Relaxed structures: In0.125Al0.625Ga0.25As0.25Sb0.75/In0.0625Ga0.9375Sb on Al0.8125Ga0.1875Sb(001)

Each layer is strained to the substrate's lattice, and an alloy is one quasirandom cell.

Bulk In0.125Al0.625Ga0.25As0.25Sb0.75, strained in its (001) plane (10 Al, 4 As, 4 Ga, 2 In and 12 Sb atoms), relaxed in r2SCAN+rVV10:
32
Lattice="8.7031 0 0 0 8.7031 0 0 0 11.9896" pbc="T T T"
Al 4.358 0.112 0.611
Al 4.346 4.248 0.64
In 0.004 0.103 0.65
Al 0.011 4.235 0.658
Sb 2.193 4.294 2.218
Sb 6.52 4.384 2.152
Sb 6.43 8.665 2.223
Sb 2.287 0.053 2.297
Al 2.198 6.496 3.74
Ga 6.512 6.511 3.722
Al 2.299 2.208 3.886
In 6.426 2.191 3.854
Sb 4.379 6.498 5.299
Sb 8.679 6.511 5.273
Sb 0.068 2.191 5.35
As 4.282 2.21 5.386
Al 4.34 0.108 6.711
Ga 0.004 0 6.791
Al 4.442 4.249 6.802
Al 8.591 4.345 6.884
Sb 2.184 0.048 8.289
Sb 6.515 0.031 8.267
Sb 2.196 4.316 8.255
As 6.49 4.301 8.258
Ga 6.489 6.418 9.624
Al 2.201 6.516 9.691
Ga 6.521 2.267 9.773
Al 2.182 2.209 9.877
As 8.687 2.283 11.129
Sb 8.684 6.428 11.125
As 4.369 2.198 11.195
Sb 4.36 6.515 11.203

A superlattice of the two layers (15 Al, 5 As, 27 Ga, 6 In and 43 Sb atoms), relaxed in r2SCAN:
96
Lattice="8.7031 0 0 0 8.7031 0 0 0 36.3485" pbc="T T T"
In 0.054 0.012 0.728
Al 0.034 4.351 0.708
Al 4.337 4.377 0.73
Al 4.317 8.683 0.69
Sb 6.535 4.439 2.195
Sb 6.437 8.62 2.246
Sb 2.19 4.336 2.293
Sb 2.291 0.02 2.404
In 6.432 2.188 3.833
Ga 6.521 6.52 3.807
Al 2.306 2.219 3.92
Al 2.199 6.492 3.852
Sb 8.679 6.51 5.345
Sb 0.062 2.193 5.358
As 4.301 2.216 5.396
Sb 4.39 6.498 5.37
Al 4.348 0.123 6.737
Ga 0.006 0.013 6.814
Al 4.451 4.239 6.833
Al 8.591 4.331 6.912
Sb 6.522 0.034 8.28
Sb 2.186 0.052 8.298
Sb 2.198 4.306 8.272
As 6.496 4.293 8.278
Ga 6.495 6.416 9.628
Al 2.198 6.517 9.694
Ga 6.528 2.261 9.773
Al 2.18 2.2 9.884
As 8.686 2.278 11.126
Sb 8.684 6.427 11.131
As 4.375 2.183 11.17
Sb 4.366 6.519 11.188
Al 4.375 0.115 12.583
In 8.691 0.105 12.637
Al 0.011 4.224 12.638
Al 4.349 4.234 12.573
Sb 6.496 4.355 14.099
Sb 2.292 0.058 14.234
Sb 2.22 4.275 14.153
Sb 6.423 8.672 14.228
Al 2.212 6.491 15.632
Ga 6.476 6.472 15.663
Al 2.322 2.199 15.829
In 6.392 2.21 15.864
Sb 8.695 6.432 17.11
Sb 4.342 6.503 17.24
Sb 0.096 2.265 17.262
As 4.245 2.188 17.392
Ga 4.321 0.058 18.721
Ga 4.32 4.286 18.752
Ga 0.01 4.385 18.785
In 0.005 8.661 18.77
Sb 6.416 0.01 20.323
Sb 6.509 4.343 20.261
Sb 2.175 4.37 20.306
Sb 2.266 8.69 20.365
Ga 2.182 2.191 21.818
Ga 6.51 2.191 21.812
Ga 2.21 6.516 21.849
Ga 6.479 6.514 21.795
Sb 4.348 2.19 23.338
Sb 8.696 2.174 23.313
Sb 8.685 6.53 23.292
Sb 4.358 6.517 23.367
Ga 4.353 4.346 24.849
Ga 8.697 4.357 24.82
Ga 8.697 8.7 24.822
Ga 4.353 0.009 24.851
Sb 2.18 4.354 26.332
Sb 6.519 4.352 26.337
Sb 2.165 0.001 26.35
Sb 6.534 0.003 26.355
Ga 2.185 2.189 27.853
Ga 6.518 2.188 27.852
Ga 2.187 6.518 27.854
Ga 6.516 6.519 27.853
Sb 8.701 2.261 29.328
Sb 8.702 6.447 29.331
Sb 4.355 2.167 29.385
Sb 4.354 6.541 29.386
Ga 4.357 0.003 30.93
In 8.7 0.006 30.936
Ga 4.36 4.354 30.877
Ga 8.7 4.351 30.922
Sb 2.2 4.347 32.4
Sb 6.509 4.355 32.428
Sb 2.267 0.012 32.524
Sb 6.44 0.002 32.544
Ga 2.206 6.493 33.945
Ga 2.222 2.218 33.98
Ga 6.493 2.212 33.995
Ga 6.504 6.497 33.999
Sb 0.013 2.258 35.439
Sb 0.032 6.455 35.442
Sb 4.325 6.506 35.513
Sb 4.352 2.203 35.56
